Relaxed surfaces of CaZn11 (I41/amd)

Miller indices refer to the conventional cell with roughly a = 10.5 Å, c = 6.7 Å. A slab's termination, or an adsorbate's site, needn't be the most stable one. Unless it was free, the lattice is the bulk crystal's, which may come from another functional.

A (210) slab with H added as an adsorbate (6 Ca, 1 H and 66 Zn atoms), relaxed in RPBE with the first 45 atoms held:
73
Lattice="6.9319 0 0 0 24.2197 0 0 0 22.2859" pbc="T T F"
Zn 6.884 2.894 6.336
Zn 0.668 22.083 6.73
Zn 2.787 10.025 6.772
Zn 4.732 1.473 7.125
Zn 2.266 7.416 7.225
Zn 5.688 13.562 7.241
Zn 1.204 19.515 7.238
Zn 0.329 9.417 7.278
Zn 5.163 10.942 7.334
Zn 3.148 21.527 7.256
Zn 5.248 23.053 7.336
Zn 0.461 0.38 7.391
Zn 1.096 4.956 7.393
Zn 3.071 12.557 7.443
Zn 2.275 2.33 7.46
Zn 1.267 14.477 7.474
Zn 5.634 20.397 7.532
Ca 4.388 4.869 7.57
Zn 4.744 8.315 7.581
Zn 2.322 16.96 7.551
Ca 6.036 16.976 7.63
Zn 0.5 11.861 8.491
Zn 2.966 23.97 8.491
Zn 0 7.266 8.682
Zn 3.466 19.376 8.682
Zn 6.431 2.671 8.872
Zn 3.966 14.781 8.872
Zn 2.233 6.245 9.644
Zn 1.233 18.355 9.644
Zn 5.699 0.157 9.711
Zn 3.966 2.24 9.736
Zn 4.699 12.267 9.711
Zn 6.431 14.349 9.736
Zn 1.733 3.633 9.893
Ca 2.599 9.688 9.893
Zn 6.065 9.688 9.893
Zn 1.733 15.743 9.893
Ca 0.866 21.798 9.893
Zn 4.332 21.798 9.893
Zn 1.233 1.02 10.142
Zn 6.431 5.026 10.05
Zn 4.699 7.109 10.075
Zn 2.233 13.13 10.142
Zn 3.966 17.136 10.05
Zn 5.699 19.219 10.075
Zn 6.414 16.743 10.764
Zn 3.891 4.53 11.174
Zn 3.612 0.258 11.425
Zn 6.885 12.306 11.366
Zn 2.855 19.635 11.722
Zn 0.812 7.505 11.959
Zn 4.798 10.879 12.023
Ca 6.068 2.385 12.166
Zn 2.338 2.442 12.276
Zn 1.31 4.877 12.308
Ca 4.322 14.474 12.272
Zn 0.924 14.575 12.271
Zn 2.225 17.036 12.305
Zn 5.704 23.198 12.271
Zn 0.367 18.957 12.394
Zn 5.265 20.577 12.395
Zn 5.782 5.793 12.521
Zn 3.255 6.737 12.462
Zn 5.301 8.365 12.479
Zn 0.398 10.029 12.494
Zn 2.361 11.882 12.509
Zn 3.195 22.159 12.467
Zn 1.244 24.069 12.536
Zn 4.703 17.909 12.627
Zn 2.86 9.243 12.967
Zn 0.741 21.456 13.001
Zn 6.783 16.535 13.439
H 2.953 13.06 13.517

A (210) slab with H added as an adsorbate (6 Ca, 1 H and 66 Zn atoms), relaxed in RPBE with the first 45 atoms held:
73
Lattice="6.9319 0 0 0 24.2197 0 0 0 22.2859" pbc="T T F"
Zn 6.884 2.894 6.336
Zn 0.668 22.083 6.73
Zn 2.787 10.025 6.772
Zn 4.732 1.473 7.125
Zn 2.266 7.416 7.225
Zn 5.688 13.562 7.241
Zn 1.204 19.515 7.238
Zn 0.329 9.417 7.278
Zn 5.163 10.942 7.334
Zn 3.148 21.527 7.256
Zn 5.248 23.053 7.336
Zn 0.461 0.38 7.391
Zn 1.096 4.956 7.393
Zn 3.071 12.557 7.443
Zn 2.275 2.33 7.46
Zn 1.267 14.477 7.474
Zn 5.634 20.397 7.532
Ca 4.388 4.869 7.57
Zn 4.744 8.315 7.581
Zn 2.322 16.96 7.551
Ca 6.036 16.976 7.63
Zn 0.5 11.861 8.491
Zn 2.966 23.97 8.491
Zn 0 7.266 8.682
Zn 3.466 19.376 8.682
Zn 6.431 2.671 8.872
Zn 3.966 14.781 8.872
Zn 2.233 6.245 9.644
Zn 1.233 18.355 9.644
Zn 5.699 0.157 9.711
Zn 3.966 2.24 9.736
Zn 4.699 12.267 9.711
Zn 6.431 14.349 9.736
Zn 1.733 3.633 9.893
Ca 2.599 9.688 9.893
Zn 6.065 9.688 9.893
Zn 1.733 15.743 9.893
Ca 0.866 21.798 9.893
Zn 4.332 21.798 9.893
Zn 1.233 1.02 10.142
Zn 6.431 5.026 10.05
Zn 4.699 7.109 10.075
Zn 2.233 13.13 10.142
Zn 3.966 17.136 10.05
Zn 5.699 19.219 10.075
Zn 6.434 16.724 10.792
Zn 3.874 4.538 11.181
Zn 3.601 0.27 11.438
Zn 6.864 12.337 11.365
Zn 2.754 19.644 11.789
Zn 0.744 7.529 11.877
Ca 6.054 2.39 12.165
Zn 4.741 11.059 12.197
Zn 2.323 2.461 12.283
Zn 1.272 4.903 12.295
Zn 1.306 14.463 12.343
Zn 5.689 23.203 12.276
Zn 3.203 6.798 12.411
Zn 5.229 8.462 12.395
Ca 4.504 14.518 12.364
Zn 2.234 17.006 12.364
Zn 5.23 20.596 12.378
Zn 5.732 5.843 12.511
Zn 0.351 10.06 12.469
Zn 2.306 11.961 12.549
Zn 4.695 17.996 12.516
Zn 0.313 18.898 12.513
Zn 3.165 22.169 12.456
Zn 1.222 24.065 12.531
Zn 2.802 9.319 12.987
Zn 0.714 21.43 12.998
Zn 6.829 16.463 13.408
H 5.831 15.397 14.141

A (210) slab with H added as an adsorbate (6 Ca, 1 H and 66 Zn atoms), relaxed in RPBE with the first 45 atoms held:
73
Lattice="6.9319 0 0 0 24.2197 0 0 0 22.2859" pbc="T T F"
Zn 6.884 2.894 6.336
Zn 0.668 22.083 6.73
Zn 2.787 10.025 6.772
Zn 4.732 1.473 7.125
Zn 2.266 7.416 7.225
Zn 5.688 13.562 7.241
Zn 1.204 19.515 7.238
Zn 0.329 9.417 7.278
Zn 5.163 10.942 7.334
Zn 3.148 21.527 7.256
Zn 5.248 23.053 7.336
Zn 0.461 0.38 7.391
Zn 1.096 4.956 7.393
Zn 3.071 12.557 7.443
Zn 2.275 2.33 7.46
Zn 1.267 14.477 7.474
Zn 5.634 20.397 7.532
Ca 4.388 4.869 7.57
Zn 4.744 8.315 7.581
Zn 2.322 16.96 7.551
Ca 6.036 16.976 7.63
Zn 0.5 11.861 8.491
Zn 2.966 23.97 8.491
Zn 0 7.266 8.682
Zn 3.466 19.376 8.682
Zn 6.431 2.671 8.872
Zn 3.966 14.781 8.872
Zn 2.233 6.245 9.644
Zn 1.233 18.355 9.644
Zn 5.699 0.157 9.711
Zn 3.966 2.24 9.736
Zn 4.699 12.267 9.711
Zn 6.431 14.349 9.736
Zn 1.733 3.633 9.893
Ca 2.599 9.688 9.893
Zn 6.065 9.688 9.893
Zn 1.733 15.743 9.893
Ca 0.866 21.798 9.893
Zn 4.332 21.798 9.893
Zn 1.233 1.02 10.142
Zn 6.431 5.026 10.05
Zn 4.699 7.109 10.075
Zn 2.233 13.13 10.142
Zn 3.966 17.136 10.05
Zn 5.699 19.219 10.075
Zn 6.431 16.731 10.714
Zn 3.874 4.536 11.192
Zn 6.9 12.284 11.285
Zn 3.607 0.257 11.424
Zn 2.884 19.611 11.692
Zn 0.745 7.532 11.88
Ca 6.057 2.391 12.164
Zn 4.751 11.071 12.183
Ca 4.491 14.506 12.25
Zn 2.329 2.463 12.28
Zn 1.273 4.905 12.293
Zn 2.321 16.997 12.332
Zn 5.703 23.21 12.28
Zn 3.204 6.811 12.405
Zn 5.232 8.47 12.388
Zn 0.417 18.959 12.426
Zn 5.283 20.586 12.383
Zn 5.732 5.843 12.513
Zn 0.357 10.061 12.496
Zn 1.311 14.439 12.542
Zn 3.192 22.147 12.458
Zn 1.242 24.079 12.541
Zn 2.315 11.973 12.571
Zn 4.764 17.938 12.585
Zn 2.814 9.335 12.993
Zn 0.743 21.471 13.02
Zn 6.874 16.571 13.316
H 6.648 14.874 13.536

A (210) slab with OH added as an adsorbate (6 Ca, 1 H, 1 O and 66 Zn atoms), relaxed in RPBE with the first 45 atoms held:
74
Lattice="6.9319 0 0 0 24.2197 0 0 0 22.2859" pbc="T T F"
Zn 6.884 2.894 6.336
Zn 0.668 22.083 6.73
Zn 2.787 10.025 6.772
Zn 4.732 1.473 7.125
Zn 2.266 7.416 7.225
Zn 5.688 13.562 7.241
Zn 1.204 19.515 7.238
Zn 0.329 9.417 7.278
Zn 5.163 10.942 7.334
Zn 3.148 21.527 7.256
Zn 5.248 23.053 7.336
Zn 0.461 0.38 7.391
Zn 1.096 4.956 7.393
Zn 3.071 12.557 7.443
Zn 2.275 2.33 7.46
Zn 1.267 14.477 7.474
Zn 5.634 20.397 7.532
Ca 4.388 4.869 7.57
Zn 4.744 8.315 7.581
Zn 2.322 16.96 7.551
Ca 6.036 16.976 7.63
Zn 0.5 11.861 8.491
Zn 2.966 23.97 8.491
Zn 0 7.266 8.682
Zn 3.466 19.376 8.682
Zn 6.431 2.671 8.872
Zn 3.966 14.781 8.872
Zn 2.233 6.245 9.644
Zn 1.233 18.355 9.644
Zn 5.699 0.157 9.711
Zn 3.966 2.24 9.736
Zn 4.699 12.267 9.711
Zn 6.431 14.349 9.736
Zn 1.733 3.633 9.893
Ca 2.599 9.688 9.893
Zn 6.065 9.688 9.893
Zn 1.733 15.743 9.893
Ca 0.866 21.798 9.893
Zn 4.332 21.798 9.893
Zn 1.233 1.02 10.142
Zn 6.431 5.026 10.05
Zn 4.699 7.109 10.075
Zn 2.233 13.13 10.142
Zn 3.966 17.136 10.05
Zn 5.699 19.219 10.075
Zn 6.436 16.726 10.765
Zn 3.891 4.596 11.019
Zn 3.492 0.059 11.181
Zn 6.835 12.328 11.37
Zn 2.854 19.613 11.709
Zn 0.753 7.517 11.95
Zn 4.711 11.06 12.211
Ca 4.388 14.509 12.204
Zn 5.667 23.121 12.171
Zn 1.26 4.871 12.286
Zn 2.244 17.012 12.304
Ca 5.895 2.366 12.378
Zn 3.204 6.757 12.431
Zn 5.219 8.459 12.405
Zn 1.126 14.461 12.417
Zn 0.372 18.93 12.424
Zn 5.237 20.523 12.446
Zn 5.721 5.85 12.488
Zn 0.337 10.05 12.451
Zn 2.272 11.957 12.543
Zn 3.172 22.121 12.55
Zn 1.187 24.049 12.509
Zn 2.304 2.446 12.568
Zn 4.721 17.873 12.621
Zn 2.785 9.29 12.981
Zn 0.705 21.438 13.016
Zn 6.815 16.456 13.392
O 4.058 2.257 13.631
H 3.905 1.6 14.328

A (210) slab (6 Ca and 66 Zn atoms), relaxed in RPBE with the first 45 atoms held:
72
Lattice="6.9319 0 0 0 24.2197 0 0 0 22.2859" pbc="T T F"
Zn 6.884 2.894 6.336
Zn 0.668 22.083 6.73
Zn 2.787 10.025 6.772
Zn 4.732 1.473 7.125
Zn 2.266 7.416 7.225
Zn 5.688 13.562 7.241
Zn 1.204 19.515 7.238
Zn 0.329 9.417 7.278
Zn 5.163 10.942 7.334
Zn 3.148 21.527 7.256
Zn 5.248 23.053 7.336
Zn 0.461 0.38 7.391
Zn 1.096 4.956 7.393
Zn 3.071 12.557 7.443
Zn 2.275 2.33 7.46
Zn 1.267 14.477 7.474
Zn 5.634 20.397 7.532
Ca 4.388 4.869 7.57
Zn 4.744 8.315 7.581
Zn 2.322 16.96 7.551
Ca 6.036 16.976 7.63
Zn 0.5 11.861 8.491
Zn 2.966 23.97 8.491
Zn 0 7.266 8.682
Zn 3.466 19.376 8.682
Zn 6.431 2.671 8.872
Zn 3.966 14.781 8.872
Zn 2.233 6.245 9.644
Zn 1.233 18.355 9.644
Zn 5.699 0.157 9.711
Zn 3.966 2.24 9.736
Zn 4.699 12.267 9.711
Zn 6.431 14.349 9.736
Zn 1.733 3.633 9.893
Ca 2.599 9.688 9.893
Zn 6.065 9.688 9.893
Zn 1.733 15.743 9.893
Ca 0.866 21.798 9.893
Zn 4.332 21.798 9.893
Zn 1.233 1.02 10.142
Zn 6.431 5.026 10.05
Zn 4.699 7.109 10.075
Zn 2.233 13.13 10.142
Zn 3.966 17.136 10.05
Zn 5.699 19.219 10.075
Zn 6.434 16.724 10.759
Zn 3.877 4.531 11.186
Zn 3.611 0.259 11.425
Zn 6.838 12.337 11.378
Zn 2.867 19.638 11.731
Zn 0.748 7.527 11.959
Ca 6.062 2.39 12.163
Zn 4.714 11.064 12.205
Ca 4.392 14.515 12.203
Zn 2.332 2.458 12.277
Zn 1.274 4.9 12.297
Zn 2.26 17.032 12.293
Zn 5.71 23.204 12.273
Zn 3.209 6.795 12.406
Zn 5.225 8.463 12.399
Zn 1.133 14.472 12.43
Zn 0.385 18.948 12.405
Zn 5.279 20.581 12.398
Zn 5.73 5.837 12.515
Zn 0.339 10.06 12.462
Zn 2.273 11.969 12.55
Zn 3.206 22.16 12.476
Zn 1.248 24.072 12.535
Zn 4.741 17.917 12.612
Zn 2.793 9.318 12.987
Zn 0.753 21.455 13.005
Zn 6.828 16.476 13.378
